Relaxed structures: P63/mmc Mg(0001) on Pm-3m ThRh3(111)

13 cells of Mg(0001) on 4 of ThRh3(111), with [2-750] along [10-1]; the film is strained by +2.2% and +2.2% in the plane and −1.0% along its normal. The learned potential PET-MAD placed the film on the substrate, for up to three pairs of terminations. DFT then relaxed up to 6 Å on each side of the interface, with the rest of the substrate held and the rest of the film rigid, and the same atoms of each slab alone.

The interface (Mg65Rh60Th20), relaxed in r2SCAN+rVV10:
145
Lattice="11.582 0 0 -5.791 10.0303 0 0 0 35.84" pbc="T T F"
Th -0.001 3.34 6.834
Th 5.79 3.34 6.834
Th -2.897 8.356 6.834
Th 2.894 8.356 6.834
Rh 1.489 0.862 7.004
Rh 4.31 0.85 7.004
Rh 7.28 0.862 7.004
Rh 10.101 0.85 7.004
Rh 2.897 3.297 7.005
Rh 8.688 3.297 7.005
Rh -1.406 5.878 7.004
Rh 1.415 5.865 7.004
Rh 4.385 5.878 7.004
Rh 7.206 5.865 7.004
Rh 0.001 8.312 7.005
Rh 5.792 8.312 7.005
Th 0.001 -0.001 9.251
Th 5.792 -0.001 9.251
Rh -1.429 2.52 9.263
Rh 1.427 2.519 9.266
Rh 4.362 2.52 9.263
Rh 7.218 2.519 9.266
Th -2.894 5.015 9.251
Rh -0.001 4.989 9.27
Th 2.897 5.015 9.251
Rh 5.79 4.989 9.27
Rh -4.325 7.535 9.263
Rh -1.469 7.534 9.266
Rh 1.466 7.535 9.263
Rh 4.322 7.534 9.266
Rh -2.896 10.005 9.27
Rh 2.895 10.005 9.27
Rh 0 1.672 11.602
Th 2.896 1.672 11.602
Rh 5.791 1.672 11.602
Th 8.687 1.672 11.602
Rh -1.448 4.179 11.602
Rh 1.448 4.179 11.602
Rh 4.343 4.179 11.602
Rh 7.239 4.179 11.602
Rh -2.895 6.687 11.602
Th 0 6.687 11.602
Rh 2.896 6.687 11.602
Th 5.791 6.687 11.602
Rh -4.343 9.194 11.602
Rh -1.448 9.194 11.602
Rh 1.448 9.194 11.602
Rh 4.343 9.194 11.602
Rh 4.328 0.817 13.925
Rh 1.469 0.85 13.942
Rh 2.887 3.332 13.906
Rh 4.355 5.847 13.907
Rh -1.448 5.875 13.924
Rh 1.454 5.859 13.908
Rh 7.223 5.862 13.947
Rh -0.001 8.329 13.941
Rh 5.811 8.344 13.926
Rh 7.27 0.841 13.952
Rh 10.121 0.856 13.954
Th 5.798 3.314 14.025
Rh 8.675 3.311 13.952
Th -0.022 3.352 14.024
Th 2.919 8.375 14.023
Th -2.894 8.358 14.095
Th -2.88 5.006 16.137
Th 0.011 10.027 16.136
Th 5.791 10.024 16.136
Th 2.907 5.006 16.168
Rh 4.174 2.406 16.267
Rh 1.403 2.538 16.313
Rh 5.797 4.948 16.312
Rh 0.025 5.206 16.261
Rh 4.515 7.406 16.269
Rh 1.513 7.546 16.308
Rh 8.753 0.06 16.508
Rh 7.275 2.419 16.51
Rh 10.059 2.522 16.509
Rh 2.824 0.021 16.556
Rh 7.26 7.437 16.561
Rh -1.384 7.57 16.553
Mg 5.444 3.129 18.383
Mg -0.016 3.756 18.386
Mg 3.26 8.166 18.386
Mg 2.561 1.874 18.525
Mg 5.79 6.289 18.523
Mg 0.345 6.878 18.517
Mg 7.365 0.6 18.824
Mg 10.282 1.054 18.826
Mg 8.432 3.353 18.829
Mg -2.664 6.668 18.829
Mg -4.483 9.002 18.829
Mg -1.548 9.415 18.827
Mg 2.892 5.026 19.267
Mg 5.558 0.944 21.292
Mg 0.278 2.425 21.279
Mg 6.464 4.066 21.273
Mg -1.972 4.763 21.294
Mg 1.959 8.592 21.278
Mg 5.101 9.371 21.291
Mg 2.48 0.143 21.388
Mg 8.695 1.681 21.437
Mg 3.392 3.163 21.429
Mg 1.038 5.533 21.427
Mg 4.265 6.391 21.429
Mg 7.338 7.113 21.394
Mg -1.129 7.835 21.396
Mg 7.35 0.394 23.917
Mg 10.469 1.166 23.917
Mg 2.005 1.937 23.917
Mg 5.123 2.709 23.917
Mg 8.241 3.48 23.917
Mg -0.222 4.252 23.917
Mg 2.896 5.024 23.917
Mg 6.014 5.795 23.917
Mg -2.45 6.567 23.917
Mg 0.669 7.338 23.917
Mg 3.787 8.11 23.917
Mg -4.677 8.881 23.917
Mg -1.559 9.653 23.917
Mg 2.451 0.132 26.506
Mg 5.57 0.903 26.506
Mg 8.688 1.675 26.506
Mg 0.224 2.446 26.506
Mg 3.342 3.218 26.506
Mg 6.461 3.989 26.506
Mg -2.003 4.761 26.506
Mg 1.115 5.533 26.506
Mg 4.233 6.304 26.506
Mg 7.352 7.076 26.506
Mg -1.112 7.847 26.506
Mg 2.006 8.619 26.506
Mg 5.124 9.39 26.506
Mg 7.352 0.393 29.095
Mg 10.47 1.164 29.095
Mg 2.006 1.936 29.095
Mg 5.124 2.708 29.095
Mg 8.243 3.479 29.095
Mg -0.221 4.251 29.095
Mg 2.897 5.022 29.095
Mg 6.015 5.794 29.095
Mg -2.448 6.565 29.095
Mg 0.67 7.337 29.095
Mg 3.788 8.108 29.095
Mg -4.676 8.88 29.095
Mg -1.558 9.652 29.095

The strained slab of P63/mmc Mg(0001) alone (Mg65), relaxed in r2SCAN+rVV10:
65
Lattice="11.582 0 0 -5.791 10.0303 0 0 0 24" pbc="T T F"
Mg 7.346 0.395 6.835
Mg 10.466 1.167 6.835
Mg 2.001 1.937 6.836
Mg 5.121 2.709 6.836
Mg 8.238 3.482 6.835
Mg -0.227 4.251 6.837
Mg 2.892 5.025 6.84
Mg 6.012 5.797 6.837
Mg -2.453 6.567 6.836
Mg 0.664 7.34 6.837
Mg 3.783 8.113 6.837
Mg -4.681 8.883 6.836
Mg -1.562 9.654 6.837
Mg 2.448 0.14 9.421
Mg 5.566 0.91 9.421
Mg 8.684 1.683 9.42
Mg 0.219 2.454 9.421
Mg 3.337 3.227 9.421
Mg 6.457 3.997 9.422
Mg -2.008 4.769 9.421
Mg 1.112 5.541 9.421
Mg 4.229 6.311 9.42
Mg 7.347 7.085 9.421
Mg -1.117 7.855 9.421
Mg 2.002 8.627 9.422
Mg 5.121 9.399 9.421
Mg 7.348 0.396 11.988
Mg 10.466 1.167 11.988
Mg 2.003 1.939 11.988
Mg 5.121 2.71 11.988
Mg 8.239 3.482 11.988
Mg -0.225 4.253 11.988
Mg 2.894 5.025 11.988
Mg 6.012 5.796 11.988
Mg -2.452 6.568 11.988
Mg 0.666 7.34 11.988
Mg 3.785 8.111 11.988
Mg -4.679 8.883 11.988
Mg -1.561 9.654 11.988
Mg 2.449 0.133 14.576
Mg 5.567 0.905 14.576
Mg 8.686 1.676 14.576
Mg 0.222 2.448 14.576
Mg 3.34 3.219 14.576
Mg 6.458 3.991 14.576
Mg -2.005 4.762 14.576
Mg 1.113 5.534 14.576
Mg 4.231 6.306 14.576
Mg 7.349 7.077 14.576
Mg -1.114 7.849 14.576
Mg 2.004 8.62 14.576
Mg 5.122 9.392 14.576
Mg 7.349 0.394 17.165
Mg 10.468 1.166 17.165
Mg 2.004 1.937 17.165
Mg 5.122 2.709 17.165
Mg 8.24 3.481 17.165
Mg -0.223 4.252 17.165
Mg 2.895 5.024 17.165
Mg 6.013 5.795 17.165
Mg -2.451 6.567 17.165
Mg 0.668 7.338 17.165
Mg 3.786 8.11 17.165
Mg -4.678 8.882 17.165
Mg -1.56 9.653 17.165
